Relaxed crystal structures

KBOF3 (P-1), relaxed in r2SCAN+rVV10:
{"group": "P-1", "cell": {"a": 5.313, "b": 4.709, "c": 6.906, "alpha": 92.84, "beta": 102.18, "gamma": 89.57}, "sites": [["K", "2i", 0.7188, 0.7598, 0.3048], ["B", "2i", 0.1959, 0.1459, 0.2252], ["O", "2i", 0.1222, 0.077, 0.0161], ["F", "2i", 0.4314, 0.2914, 0.2525], ["F", "2i", 0.0136, 0.31, 0.3022], ["F", "2i", 0.2358, 0.9005, 0.3405]]}

(BF3)3(OF2)2 (C2), relaxed in r2SCAN+rVV10:
{"group": "I2", "cell": {"a": 8.695, "b": 5.259, "c": 10.156, "beta": 98.35}, "sites": [["B", "2a", 0, 0, 0], ["F", "2a", 0, 0.2494, 0], ["F", "4c", 0.1322, 0.8747, 0.0115], ["B", "4c", 0.1368, 0.882, 0.3371], ["F", "4c", 0.0077, 0.9427, 0.2582], ["F", "4c", 0.1538, 0.9389, 0.4636], ["F", "4c", 0.249, 0.7657, 0.2867], ["O", "4c", 0.3677, 0.9323, 0.85], ["F", "4c", 0.5332, 0.9471, 0.8686], ["F", "4c", 0.3275, 0.9366, 0.7118]]}

(NO)2(B2F7)(BF4) (C2), relaxed in r2SCAN+rVV10:
{"group": "C2", "cell": {"a": 7.065, "b": 6.94, "c": 9.905, "beta": 116.07}, "sites": [["F", "2a", 0, 0.123, 0], ["B", "4c", -0.0319, 0.021, 0.1298], ["F", "4c", -0.0601, 0.1692, 0.2088], ["F", "4c", 0.1495, 0.9188, 0.2065], ["F", "4c", 0.794, 0.9078, 0.0598], ["B", "2b", 0, -0.0922, 0.5], ["F", "4c", 0.1658, 0.0257, 0.5069], ["F", "4c", 0.0761, 0.7928, 0.6295], ["N", "4c", 0.0208, 0.5048, 0.2967], ["O", "4c", 1.0375, 0.5537, 0.1993]]}

B3O3F3 (R-3c), relaxed in r2SCAN+rVV10:
{"group": "R-3c", "cell": {"a": 11.272, "c": 6.053}, "sites": [["B", "18e", 0.122, 0, 0.25], ["F", "18e", 0.2375, 0, 0.25], ["O", "18e", 0.8779, 0, 0.25]]}

(NO2)B2F7 (C2), relaxed in r2SCAN+rVV10:
{"group": "C2", "cell": {"a": 7.2, "b": 6.798, "c": 6.25, "beta": 102.65}, "sites": [["F", "2a", 0, 0.123, 0], ["B", "4c", 0.0624, 0.0233, 0.2284], ["F", "4c", 0.1319, 0.1776, 0.3624], ["F", "4c", 0.2025, 0.8913, 0.2106], ["F", "4c", 0.904, 0.9363, 0.2699], ["N", "2b", 0, 0.5569, 0.5], ["O", "4c", 0.0493, 0.5572, 0.3424]]}

(NO)2(B2F7)(BF4) (C2), relaxed in r2SCAN+rVV10:
{"group": "C2", "cell": {"a": 6.891, "b": 7.36, "c": 10.09, "beta": 118.39}, "sites": [["F", "2a", 0, 0.123, 0], ["B", "4c", 0.9702, 0.032, 0.1301], ["F", "4c", 0.9279, 0.1766, 0.1967], ["F", "4c", 0.1649, 0.9458, 0.2181], ["F", "4c", 0.7949, 0.9171, 0.0595], ["B", "2b", 0, 0.7666, 0.5], ["F", "4c", 0.1582, 0.6593, 0.4877], ["F", "4c", 0.1054, 0.8752, 0.6296], ["N", "4c", 0.0549, 0.4835, 0.2837], ["O", "4c", 0.0403, 0.5691, 0.1926]]}

(NO)2(B2F7)(BF4) (C2), relaxed in r2SCAN+rVV10:
{"group": "I2", "cell": {"a": 5.654, "b": 9.359, "c": 8.854, "beta": 94.15}, "sites": [["F", "2a", 0, 0.082, 0], ["B", "4c", 0.1051, 0.0084, 0.1507], ["F", "4c", 1.0964, 0.1192, 0.2522], ["F", "4c", 0.3284, 0.9729, 0.119], ["F", "4c", 0.9593, 0.8973, 0.1781], ["B", "2a", 0, 0.4798, 0], ["F", "4c", 0.1593, 0.3899, 0.0858], ["F", "4c", 0.8742, 0.5642, 0.096], ["N", "2b", 0, 0.1446, 0.5], ["O", "2b", 0, 0.2595, 0.5], ["N", "2b", 0, 0.8286, 0.5], ["O", "2b", 0, 0.7134, 0.5]]}

(CO2)(BF3)2 (P-1), relaxed in r2SCAN+rVV10:
{"group": "P-1", "cell": {"a": 7.4, "b": 6.304, "c": 5.067, "alpha": 92.98, "beta": 135.3, "gamma": 108.96}, "sites": [["C", "1a", 0, 0, 0], ["O", "2i", 0.1383, 0.1067, 0.3352], ["B", "2i", 0.7032, 0.3759, 0.966], ["F", "2i", 0.7171, 0.2817, 0.2011], ["F", "2i", 0.6851, 0.5763, 0.9527], ["F", "2i", 0.7251, 0.2772, 0.7604]]}

(NO2)B2F7 (C2/c), relaxed in r2SCAN+rVV10:
{"group": "C2/c", "cell": {"a": 6.974, "b": 6.874, "c": 12.62, "beta": 94.21}, "sites": [["F", "4e", 0, 0.627, 0.25], ["B", "8f", 0.0194, 0.5203, 0.3591], ["F", "8f", 0.9728, 0.6623, 0.4292], ["F", "8f", 0.8915, 0.3707, 0.3507], ["F", "8f", 0.2072, 0.4634, 0.3733], ["N", "4a", 0, 0, 0.5], ["O", "8f", 0.0806, 0.0469, 0.4311]]}

(NO2)B2F7 (C2/c), relaxed in r2SCAN+rVV10:
{"group": "C2/c", "cell": {"a": 7.323, "b": 6.76, "c": 11.519, "beta": 90.51}, "sites": [["F", "4e", 0, 0.2679, 0.25], ["B", "8f", 0.0366, 0.1537, 0.3708], ["F", "8f", 0.9158, 0.9995, 0.3666], ["F", "8f", 1.0002, 0.2949, 0.4493], ["F", "8f", 0.2145, 0.0953, 0.3643], ["N", "4e", 0, 0.6582, 0.25], ["O", "8f", 0.9143, 0.6577, 0.1692]]}

(NO2)B2F7 (C2), relaxed in r2SCAN+rVV10:
{"group": "C2", "cell": {"a": 7.312, "b": 6.684, "c": 6.426, "beta": 115.35}, "sites": [["F", "2a", 0, 0.2679, 0], ["B", "4c", 0.1259, 0.1496, 0.2384], ["F", "4c", -0.0023, 0.9985, 0.231], ["F", "4c", 0.1566, 0.292, 0.3978], ["F", "4c", 0.2957, 0.0853, 0.2201], ["N", "2a", 0, 0.6568, 0], ["O", "4c", 0.1431, 0.6568, 0.1625]]}
